Relaxed surfaces of Sm4RhMg (F-43m)

Miller indices refer to the conventional cell with roughly a = 13.9 Å. A slab's termination, or an adsorbate's site, needn't be the most stable one. Unless it was free, the lattice is the bulk crystal's, which may come from another functional.

A (111) slab (8 Mg, 8 Rh and 32 Sm atoms), relaxed in r2SCAN with the first 20 atoms held:
48
Lattice="9.8633 0 0 -4.9317 8.5419 0 0 0 29.8182" pbc="T T F"
Sm 1.852 1.069 12.032
Sm 8.011 1.069 12.032
Sm 4.932 6.403 12.032
Rh 0 0 13.948
Mg 4.932 1.051 13.911
Mg 3.376 3.745 13.911
Mg 6.487 3.745 13.911
Sm 0 3.571 14.035
Sm -1.839 6.757 14.035
Sm 1.839 6.757 14.035
Sm 1.901 1.098 15.783
Sm 7.962 1.098 15.783
Sm 4.932 6.346 15.783
Mg 4.932 2.847 16.452
Sm -1.852 4.625 17.061
Sm 1.852 4.625 17.061
Sm 0 7.833 17.061
Rh 0 2.463 17.43
Rh -2.799 7.311 17.43
Rh 2.799 7.311 17.43
Sm 4.932 0.71 7.79
Sm 3.08 3.916 7.79
Sm 6.783 3.916 7.79
Mg 0 5.695 8.313
Sm 0 2.19 9.055
Sm -3.035 7.447 9.055
Sm 3.035 7.447 9.055
Rh 2.808 1.621 9.368
Rh 7.055 1.621 9.368
Rh 4.932 5.299 9.368
Sm 4.932 2.847 10.78
Sm -1.833 4.636 10.984
Sm 1.833 4.636 10.984
Sm 0 7.811 10.984
Sm 0 0 18.871
Sm 3.099 1.789 19.17
Sm 6.765 1.789 19.17
Sm 4.932 4.964 19.17
Sm 0 3.572 20.06
Sm -1.838 6.756 20.06
Sm 1.838 6.756 20.06
Rh 0 5.695 21.82
Mg 1.544 0.892 21.926
Mg 8.319 0.892 21.926
Mg 4.932 6.759 21.926
Sm 4.932 0.491 22.058
Sm 2.891 4.026 22.058
Sm 6.973 4.026 22.058

A (111) slab (8 Mg, 8 Rh and 32 Sm atoms), relaxed in r2SCAN with the first 17 atoms held:
48
Lattice="9.8633 0 0 -4.9317 8.5419 0 0 0 29.6876" pbc="T T F"
Sm 4.932 2.847 12.707
Sm -1.839 4.633 12.903
Sm 1.839 4.633 12.903
Sm 0 7.819 12.903
Sm 1.852 1.069 13.904
Sm 8.011 1.069 13.904
Sm 4.932 6.403 13.904
Rh 0 0 15.82
Mg 4.932 1.051 15.783
Mg 3.376 3.745 15.783
Mg 6.487 3.745 15.783
Sm 0 3.571 15.907
Sm -1.839 6.757 15.907
Sm 1.839 6.757 15.907
Sm 1.901 1.098 17.656
Sm 7.962 1.098 17.656
Sm 4.932 6.346 17.656
Mg 0 3.901 7.752
Mg -1.553 6.591 7.752
Mg 1.553 6.591 7.752
Sm 1.966 1.135 7.86
Sm 7.898 1.135 7.86
Rh 4.932 2.847 7.868
Sm 4.932 6.272 7.86
Sm 4.932 0.722 9.617
Sm 3.091 3.91 9.617
Sm 6.772 3.91 9.617
Mg 0 5.695 10.269
Sm 0 2.138 10.824
Sm -3.08 7.473 10.824
Sm 3.08 7.473 10.824
Rh 2.768 1.598 11.246
Rh 7.095 1.598 11.246
Rh 4.932 5.345 11.246
Mg 4.932 2.847 18.369
Sm -1.842 4.631 18.906
Sm 1.842 4.631 18.906
Sm 0 7.821 18.906
Rh 0 2.459 19.398
Rh -2.802 7.312 19.398
Rh 2.802 7.312 19.398
Sm 0 0 20.777
Sm 3.051 1.762 20.91
Sm 6.812 1.762 20.91
Sm 4.932 5.019 20.91
Sm 0 3.551 21.839
Sm -1.857 6.766 21.839
Sm 1.857 6.766 21.839

A (100) slab (8 Mg, 8 Rh and 32 Sm atoms), relaxed in r2SCAN with the first 19 atoms held:
48
Lattice="9.8633 0 0 0 9.8633 0 0 0 28.5298" pbc="T T F"
Mg 1.556 0 11.625
Mg 8.308 0 11.625
Sm 4.932 0 11.839
Sm 3.079 3.079 12.725
Sm 6.784 3.079 12.725
Sm 3.079 6.784 12.725
Sm 6.784 6.784 12.725
Sm 0 4.932 13.611
Mg 0 1.556 13.825
Mg 0 8.308 13.825
Rh 4.932 2.133 14.704
Rh 4.932 7.731 14.704
Sm 3.03 0 14.868
Sm 6.833 0 14.868
Sm 4.932 4.932 15.345
Sm 1.839 3.092 16.213
Sm 8.024 3.092 16.213
Sm 1.839 6.771 16.213
Sm 8.024 6.771 16.213
Sm 1.754 4.932 7.874
Sm 8.109 4.932 7.874
Rh 0 2.73 8.054
Rh 0 7.134 8.054
Sm 0 0 8.289
Sm 2.967 1.908 9.225
Sm 6.896 1.908 9.225
Sm 2.967 7.955 9.225
Sm 6.896 7.955 9.225
Sm 4.932 4.932 10.086
Sm 0 3.076 10.683
Rh 2.2 4.932 10.674
Rh 7.664 4.932 10.674
Sm 0 6.787 10.683
Sm 0 0 17.075
Sm 4.932 1.935 17.553
Sm 4.932 7.928 17.553
Rh 2.826 0 17.841
Rh 7.038 0 17.841
Mg 3.343 4.932 18.591
Mg 6.521 4.932 18.591
Sm 0 4.932 18.696
Sm 1.926 1.853 19.596
Sm 7.937 1.853 19.596
Sm 1.926 8.01 19.596
Sm 7.937 8.01 19.596
Sm 4.932 0 20.428
Mg 4.932 3.366 20.717
Mg 4.932 6.498 20.717

A (311) slab (12 Mg, 12 Rh and 48 Sm atoms), relaxed in r2SCAN with the first 29 atoms held:
72
Lattice="9.8633 0 0 -4.9317 16.3565 0 0 0 28.7211" pbc="T T F"
Rh 2.799 0.844 11.917
Rh 7.064 0.844 11.917
Mg 0 10.019 11.936
Rh 4.932 9.123 12.485
Sm 4.932 2.634 12.58
Sm -3.079 14.681 12.917
Sm 3.079 14.681 12.917
Mg 0 12.834 13.262
Sm -1.839 7.612 13.44
Sm 1.839 7.612 13.44
Sm -3.03 10.982 13.542
Sm 3.03 10.982 13.542
Rh 4.932 12.981 14.304
Sm 1.852 1.675 14.497
Sm 8.011 1.675 14.497
Sm 0 15.979 14.508
Mg 3.376 4.93 14.815
Mg 6.487 4.93 14.815
Sm 0 4.839 15.008
Sm 4.932 8.115 15.164
Sm 0 10.039 15.543
Mg 4.932 2.585 16.141
Rh -2.799 9.766 16.123
Rh 2.799 9.766 16.123
Sm -1.839 13.206 16.077
Sm 1.839 13.206 16.077
Sm 4.932 15.24 16.076
Rh 0 1.688 16.691
Sm 4.932 11.555 16.785
Mg 0 1.125 7.933
Rh 0 16.23 8.568
Mg 0 3.941 9.032
Sm 3.056 5.731 8.96
Sm 6.807 5.731 8.96
Sm -2.843 15.075 9.201
Sm 2.843 15.075 9.201
Sm 3.173 1.968 9.316
Sm 6.69 1.968 9.316
Rh 4.932 4.14 10.112
Sm 0 6.97 10.417
Sm 3.093 9.163 10.431
Sm 6.771 9.163 10.431
Mg -1.573 12.33 10.626
Mg 1.573 12.33 10.626
Sm 4.932 12.402 10.924
Sm 0 15.536 11.087
Sm 0 1.022 11.251
Sm 1.821 4.207 11.867
Sm 8.043 4.207 11.867
Sm 4.932 6.326 11.955
Sm -1.837 7.255 17.142
Sm 1.837 7.255 17.142
Mg 4.932 5.378 17.507
Sm 3.066 0.217 17.632
Sm 6.798 0.217 17.632
Sm 1.88 3.587 17.649
Sm 7.984 3.587 17.649
Sm -1.857 10.611 18.573
Sm 1.857 10.611 18.573
Rh 0 5.619 18.724
Sm 4.932 8.46 18.696
Mg -3.405 13.814 18.964
Mg 3.405 13.814 18.964
Sm 0 13.916 19.087
Sm 0 0.803 19.368
Sm 4.932 2.289 19.813
Rh 2.234 2.598 20.1
Rh 7.629 2.598 20.1
Sm 2.976 5.49 20.201
Sm 6.887 5.49 20.201
Sm 0 7.784 20.22
Sm 0 3.918 21.007

A (110) slab (12 Mg, 12 Rh and 48 Sm atoms), relaxed in r2SCAN:
72
Lattice="9.8633 0 0 0 13.9489 0 0 0 32.0753" pbc="T T F"
Mg 0 5.923 7.795
Rh 4.932 4.873 8.705
Sm 2.27 3.575 9.194
Sm 7.594 3.575 9.194
Sm 3.089 6.924 9.318
Sm 6.774 6.924 9.318
Sm 0 9.12 9.346
Sm 0 5.915 10.874
Mg 3.389 1.094 11.144
Mg 6.474 1.094 11.144
Rh 2.157 8.974 11.11
Rh 7.707 8.974 11.11
Sm 1.89 11.82 11.14
Sm 7.973 11.82 11.14
Sm 0 1.082 11.168
Sm 4.932 9.587 11.191
Sm 4.932 4.365 11.287
Mg 4.932 12.821 12.624
Sm 1.838 3.476 12.918
Sm 8.025 3.476 12.918
Sm 0 9.126 12.937
Sm 3.027 6.967 12.975
Sm 6.836 6.967 12.975
Rh 0 12 13.178
Rh 4.932 5.075 13.998
Sm 4.932 2.158 14.174
Sm 3.099 10.449 14.198
Sm 6.764 10.449 14.198
Sm 1.866 13.926 14.172
Sm 7.997 13.926 14.172
Mg 0 5.873 14.457
Rh 2.788 1.953 16.038
Rh 7.075 1.953 16.038
Sm 0 2.592 16.038
Sm 2.992 4.826 16.038
Sm 6.871 4.826 16.038
Sm 4.932 7.816 16.038
Mg 1.531 8.074 16.038
Mg 8.332 8.074 16.038
Sm 0 11.308 16.038
Sm 4.932 13.064 16.038
Mg 0 5.873 17.618
Sm 4.932 2.158 17.901
Sm 3.099 10.449 17.878
Sm 6.764 10.449 17.878
Sm 1.866 13.926 17.904
Sm 7.997 13.926 17.904
Rh 4.932 5.075 18.077
Rh 0 12 18.897
Sm 3.027 6.967 19.1
Sm 6.836 6.967 19.1
Sm 0 9.126 19.138
Sm 1.838 3.476 19.157
Sm 8.025 3.476 19.157
Mg 4.932 12.821 19.452
Sm 4.932 4.365 20.789
Sm 0 1.082 20.907
Mg 3.389 1.094 20.931
Mg 6.474 1.094 20.931
Sm 4.932 9.587 20.885
Sm 1.89 11.82 20.936
Sm 7.973 11.82 20.936
Rh 2.157 8.974 20.966
Rh 7.707 8.974 20.966
Sm 0 5.915 21.201
Sm 0 9.12 22.729
Sm 3.089 6.924 22.758
Sm 6.774 6.924 22.758
Sm 2.27 3.575 22.882
Sm 7.594 3.575 22.882
Rh 4.932 4.873 23.37
Mg 0 5.923 24.28

A (511) slab (16 Mg, 16 Rh and 64 Sm atoms), relaxed in r2SCAN with the first 43 atoms held:
96
Lattice="9.8633 0 0 -4.9317 25.6257 0 0 0 25.9949" pbc="T T F"
Sm 4.932 17.735 11.024
Mg 4.932 5.943 11.058
Sm 0 19.695 11.082
Sm -1.839 22.907 11.089
Sm 1.839 22.907 11.089
Mg 3.376 14.536 11.202
Mg 6.487 14.536 11.202
Sm -1.852 11.273 11.423
Sm 1.852 11.273 11.423
Sm 0 14.478 11.408
Sm 1.901 4.162 11.638
Sm 7.962 4.162 11.638
Rh -2.799 19.521 11.699
Rh 2.799 19.521 11.699
Sm 4.932 9.25 11.771
Sm 3.092 0.821 12.09
Sm 6.771 0.821 12.09
Rh 0 6.259 12.061
Sm 4.932 21.395 12.059
Mg 4.932 12.44 12.896
Sm -1.852 17.2 13.099
Sm 1.852 17.2 13.099
Sm 0 8.778 13.439
Rh 0 11.646 13.585
Sm 0 1.601 13.708
Mg 4.932 15.434 13.743
Sm 4.932 3.56 13.767
Sm 3.092 6.772 13.774
Sm 6.771 6.772 13.774
Mg -3.376 24.027 13.887
Mg 3.376 24.027 13.887
Sm -1.852 20.764 14.107
Sm 1.852 20.764 14.107
Sm 0 23.969 14.093
Sm -1.901 13.653 14.323
Sm 1.901 13.653 14.323
Rh 2.133 3.386 14.383
Rh 7.731 3.386 14.383
Sm 4.932 18.741 14.456
Sm 0 5.26 14.743
Rh 0 15.75 14.746
Sm 3.092 10.312 14.775
Sm 6.771 10.312 14.775
Sm -3.061 23.838 7.961
Sm 3.061 23.838 7.961
Sm 4.932 15.389 8.101
Sm 4.931 8.569 8.246
Sm 0 9.879 8.358
Sm -1.787 13.056 8.396
Sm 1.787 13.056 8.395
Rh 4.932 17.937 8.402
Mg 0 22.039 8.401
Mg 3.367 5.175 8.539
Mg 6.496 5.175 8.539
Sm 1.851 1.885 8.838
Sm 8.012 1.885 8.838
Sm 0 5.143 8.878
Sm -3.098 20.235 8.985
Sm 3.098 20.235 8.985
Rh 2.788 10.237 9.096
Rh 7.075 10.237 9.096
Sm 0 25.361 9.201
Sm -1.907 16.892 9.381
Sm 1.907 16.892 9.381
Rh 4.932 22.442 9.356
Sm 4.932 11.954 9.489
Mg 4.932 2.972 10.173
Sm 1.893 7.739 10.46
Sm 7.971 7.739 10.46
Rh 0 2.199 10.811
Sm 4.932 24.938 10.825
Sm 3.022 1.037 15.73
Sm 6.842 1.037 15.73
Mg 4.932 21.827 15.76
Sm 0 18.175 16.043
Sm 0 11.266 16.407
Sm -3.037 16.081 16.444
Sm 3.036 16.081 16.444
Rh 0 20.946 16.4
Mg 4.932 24.926 16.424
Mg 1.55 7.922 16.546
Mg 8.313 7.921 16.546
Sm 4.932 7.976 16.628
Sm 4.932 12.755 16.591
Sm 3.001 4.65 16.665
Sm 6.862 4.65 16.665
Rh 0 24.932 16.843
Rh -2.226 13.151 16.897
Rh 2.226 13.151 16.897
Sm -1.847 23.019 16.997
Sm 1.847 23.019 16.997
Sm 0 2.603 17.096
Sm -2.821 19.596 17.312
Sm 2.821 19.596 17.312
Sm 0 14.683 17.453
Mg 0 5.754 18.104

A (211) slab (16 Mg, 16 Rh and 64 Sm atoms), relaxed in r2SCAN with the first 42 atoms held:
96
Lattice="9.8633 0 0 0 24.1602 0 0 0 26.4647" pbc="T T F"
Sm 1.852 9.566 11.262
Sm 8.011 9.566 11.262
Sm 1.839 15.595 11.255
Sm 8.024 15.595 11.255
Rh 2.133 1.143 11.424
Rh 7.731 1.143 11.424
Sm 3.03 18.896 11.942
Sm 6.833 18.896 11.942
Sm 3.092 4.538 11.978
Sm 6.771 4.538 11.978
Mg 0 20.769 11.989
Sm 3.079 22.648 11.971
Sm 6.784 22.648 11.971
Mg 3.376 12.715 12.142
Mg 6.487 12.715 12.142
Sm 0 6.541 12.332
Sm 0 12.592 12.317
Sm 0 2.79 12.388
Mg 4.932 10.175 13.04
Sm 4.932 15.791 13.04
Rh 4.932 20.732 13.04
Rh 0 9.196 13.425
Sm 0 17.619 13.748
Sm 0 23.649 13.763
Sm 3.079 1.512 14.109
Sm 6.784 1.512 14.109
Sm 3.092 7.542 14.102
Sm 6.771 7.542 14.102
Rh 2.799 17.249 14.271
Rh 7.064 17.249 14.271
Sm 1.901 10.843 14.79
Sm 7.962 10.843 14.79
Mg 4.932 12.715 14.836
Sm 1.852 14.594 14.818
Sm 8.011 14.594 14.818
Sm 1.839 20.645 14.825
Sm 8.024 20.645 14.825
Mg 1.556 4.662 14.989
Mg 8.308 4.662 14.989
Sm 4.932 4.538 15.164
Sm 4.932 18.896 15.236
Sm 4.932 22.648 15.179
Rh 0 0.829 7.988
Sm 0 9.542 8.067
Sm 0 15.382 8.297
Sm 2.86 23.75 8.476
Sm 7.003 23.75 8.476
Sm 3.038 17.666 8.593
Sm 6.825 17.666 8.593
Rh 2.654 9.418 8.756
Rh 7.209 9.418 8.756
Sm 1.745 2.767 9.101
Sm 8.118 2.767 9.101
Mg 4.932 4.559 9.112
Sm 1.792 12.405 9.073
Sm 8.072 12.405 9.073
Sm 1.857 6.595 9.175
Sm 8.006 6.595 9.175
Mg 1.59 20.749 9.317
Mg 8.273 20.749 9.317
Sm 4.932 10.746 9.497
Sm 4.932 14.622 9.589
Sm 4.932 20.754 9.591
Mg 0 18.189 10.143
Rh 0 4.682 10.245
Sm 0 23.821 10.318
Rh 4.932 17.233 10.493
Sm 4.932 7.542 10.826
Sm 4.932 1.492 10.876
Sm 0 7.744 15.839
Mg 0 2.142 15.946
Rh 0 12.603 16.247
Rh 4.932 1.155 16.394
Sm 4.932 9.532 16.504
Sm 4.932 15.497 16.554
Sm 1.842 23.592 16.828
Sm 8.022 23.592 16.828
Sm 1.903 17.597 16.856
Sm 7.961 17.597 16.856
Rh 2.262 9.257 16.985
Rh 7.601 9.257 16.985
Sm 2.889 12.399 17.599
Sm 6.974 12.399 17.599
Sm 3.013 2.864 17.674
Sm 6.85 2.864 17.674
Mg 0 4.743 17.718
Sm 2.943 6.678 17.797
Sm 6.921 6.678 17.797
Mg 3.378 20.793 17.8
Mg 6.485 20.793 17.8
Rh 4.932 4.783 17.929
Sm 0 20.616 17.855
Sm 0 14.558 17.967
Sm 0 10.427 18.136
Mg 4.932 18.218 18.572
Sm 4.932 23.794 18.57
